Relaxed structures: Fm-3m ZrO2(111) on Fm-3m Li2O(111)

3 cells of ZrO2(111) on 4 of Li2O(111), with [11-2] along [10-1]; the film is strained by +3.7% and +3.7% in the plane and −3.6% along its normal. The learned potential PET-MAD placed the film on the substrate, for up to three pairs of terminations. DFT then relaxed up to 6 Å on each side of the interface, with the rest of the substrate held and the rest of the film rigid, and the same atoms of each slab alone.

The interface (56 Li, 70 O and 21 Zr atoms), relaxed in r2SCAN+rVV10:
147
Lattice="6.4555 0 0 -3.2277 5.5906 0 0 0 50.4" pbc="T T F"
Li 0.002 1.861 6.552
Li 3.23 1.861 6.552
Li -1.612 4.657 6.552
Li 1.616 4.657 6.552
O -1.611 2.794 7.179
O 1.616 2.794 7.179
O -3.225 5.589 7.179
O 0.003 5.589 7.179
Li 1.618 0.932 7.838
Li 4.846 0.932 7.838
Li 0.004 3.727 7.838
Li 3.232 3.727 7.838
Li 1.614 2.793 9.15
Li 4.842 2.793 9.15
Li 0 5.588 9.15
Li 3.228 5.588 9.15
O 1.619 0.931 9.807
O 4.846 0.931 9.807
O 0.005 3.726 9.807
O 3.232 3.726 9.807
Li 0.001 1.862 10.453
Li 3.229 1.862 10.453
Li -1.613 4.657 10.453
Li 1.615 4.657 10.453
Li 1.614 0.932 11.759
Li 4.842 0.932 11.759
Li 0 3.727 11.759
Li 3.228 3.727 11.759
O 0 1.864 12.418
O 3.228 1.864 12.418
O -1.614 4.659 12.418
O 1.614 4.659 12.418
Li 0 0 13.076
Li 3.228 0 13.076
Li -1.614 2.795 13.076
Li 1.614 2.795 13.076
Li 0 1.864 14.394
Li 3.228 1.864 14.394
Li -1.614 4.659 14.394
Li 1.614 4.659 14.394
O 0 0 15.053
O 3.228 0 15.053
O -1.614 2.795 15.053
O 1.614 2.795 15.053
Li 1.614 0.932 15.712
Li 4.842 0.932 15.712
Li 0 3.727 15.712
Li 3.228 3.727 15.712
Li 0 0 17.03
Li 3.228 0 17.03
Li -1.614 2.795 17.03
Li 1.614 2.795 17.03
O 1.614 0.932 17.689
O 4.842 0.932 17.689
O 0 3.727 17.689
O 3.228 3.727 17.689
Li 0 1.864 18.347
Li 3.228 1.864 18.347
Li -1.614 4.659 18.347
Li 1.614 4.659 18.347
Li 1.614 0.882 19.663
Li 4.841 0.931 19.694
Li -0.043 3.752 19.664
Li 3.27 3.752 19.664
O 0.023 1.878 20.34
O 3.203 1.875 20.339
O 1.616 4.632 20.34
O -1.614 4.659 20.295
Li 1.614 2.795 20.74
Li 3.235 0.003 21.021
Li 6.449 0.006 21.021
Li 4.84 2.785 21.021
Li -1.616 4.657 22.292
Li 0.026 1.855 22.437
Li 3.221 1.889 22.435
Li 1.595 4.644 22.431
O 0.016 0.025 22.915
O 4.81 2.795 22.913
O 0.015 5.562 22.913
Li 4.842 0.933 23.568
O 1.613 2.791 23.848
Li 1.768 0.77 23.89
Li -0.214 3.676 23.888
Li 3.283 3.939 23.893
O 2.454 0.843 25.701
O -0.496 3.04 25.696
O 2.87 4.497 25.706
Zr 1.607 2.789 25.987
Zr -1.618 4.654 26.569
Zr 4.837 0.923 26.758
O 0.382 0.968 27.179
O 3.815 2.641 27.182
O 0.635 4.769 27.186
O 1.613 2.79 28.6
O -1.623 4.657 28.58
O 4.84 0.924 28.781
Zr 0.59 1.029 29.308
Zr 3.65 2.787 29.308
Zr 0.597 4.558 29.311
O 2.647 0.941 29.985
O -0.508 2.82 29.984
O 2.693 4.609 29.987
O 0.535 0.927 31.453
O 3.763 2.79 31.453
O 0.535 4.654 31.453
Zr 2.688 0.928 32.131
Zr -0.54 2.791 32.131
Zr 2.688 4.655 32.131
O 4.839 0.927 32.809
O 1.611 2.79 32.809
O -1.616 4.654 32.809
O 2.687 0.927 34.281
O -0.541 2.79 34.281
O 2.687 4.654 34.281
Zr 4.839 0.928 34.959
Zr 1.612 2.791 34.959
Zr -1.616 4.655 34.959
O 0.535 0.927 35.636
O 3.763 2.79 35.636
O 0.535 4.654 35.636
O 4.838 0.927 37.109
O 1.611 2.79 37.109
O -1.617 4.654 37.109
Zr 0.536 0.928 37.786
Zr 3.763 2.791 37.786
Zr 0.536 4.655 37.786
O 2.687 0.927 38.464
O -0.541 2.79 38.464
O 2.687 4.654 38.464
O 0.536 0.925 39.942
O 3.764 2.788 39.942
O 0.536 4.652 39.942
Zr 2.677 0.928 40.617
Zr -0.55 2.792 40.617
Zr 2.677 4.655 40.617
O 4.841 0.925 41.307
O 1.613 2.788 41.307
O -1.615 4.652 41.307
O 2.688 0.926 42.708
O -0.54 2.79 42.708
O 2.688 4.653 42.708
Zr 4.835 0.917 43.39
Zr 1.607 2.781 43.39
Zr -1.621 4.644 43.39
O 0.538 0.928 44.103
O 3.765 2.792 44.103
O 0.538 4.655 44.103

The strained slab of Fm-3m ZrO2(111) alone (42 O and 21 Zr atoms), relaxed in r2SCAN+rVV10:
63
Lattice="6.4555 0 0 -3.2277 5.5906 0 0 0 32" pbc="T T F"
O -0.263 3.26 6.691
O 2.603 0.915 7.113
O 2.726 4.579 7.111
Zr 1.532 2.814 7.634
Zr -1.538 4.579 7.624
Zr 4.736 0.741 7.889
O 0.276 1.186 8.376
O 4.106 2.697 8.364
O 0.535 4.637 8.534
O 1.761 2.723 9.731
O -1.733 4.745 9.731
O 4.798 0.874 9.966
Zr 0.572 0.97 10.465
Zr 3.781 2.853 10.462
Zr 0.538 4.69 10.613
O -0.507 2.847 11.142
O 2.645 0.877 11.223
O 2.666 4.603 11.215
O 0.532 0.925 12.675
O 3.76 2.789 12.675
O 0.532 4.653 12.675
Zr 2.685 0.927 13.352
Zr -0.543 2.79 13.352
Zr 2.685 4.654 13.352
O 4.836 0.925 14.03
O 1.609 2.789 14.03
O -1.619 4.652 14.03
O 2.684 0.925 15.503
O -0.543 2.789 15.503
O 2.684 4.653 15.503
Zr 4.837 0.927 16.18
Zr 1.609 2.79 16.18
Zr -1.619 4.654 16.18
O 0.533 0.925 16.858
O 3.761 2.789 16.858
O 0.533 4.652 16.858
O 4.836 0.925 18.331
O 1.608 2.789 18.331
O -1.619 4.653 18.331
Zr 0.533 0.927 19.008
Zr 3.761 2.79 19.008
Zr 0.533 4.654 19.008
O 2.685 0.925 19.686
O -0.543 2.789 19.686
O 2.685 4.652 19.686
O 0.534 0.924 21.164
O 3.761 2.787 21.164
O 0.534 4.651 21.164
Zr 2.675 0.927 21.838
Zr -0.553 2.791 21.838
Zr 2.675 4.654 21.838
O 4.838 0.923 22.529
O 1.611 2.787 22.529
O -1.617 4.651 22.529
O 2.686 0.925 23.929
O -0.542 2.789 23.929
O 2.686 4.652 23.929
Zr 4.832 0.916 24.611
Zr 1.605 2.78 24.611
Zr -1.623 4.643 24.611
O 0.535 0.927 25.325
O 3.763 2.79 25.325
O 0.535 4.654 25.325
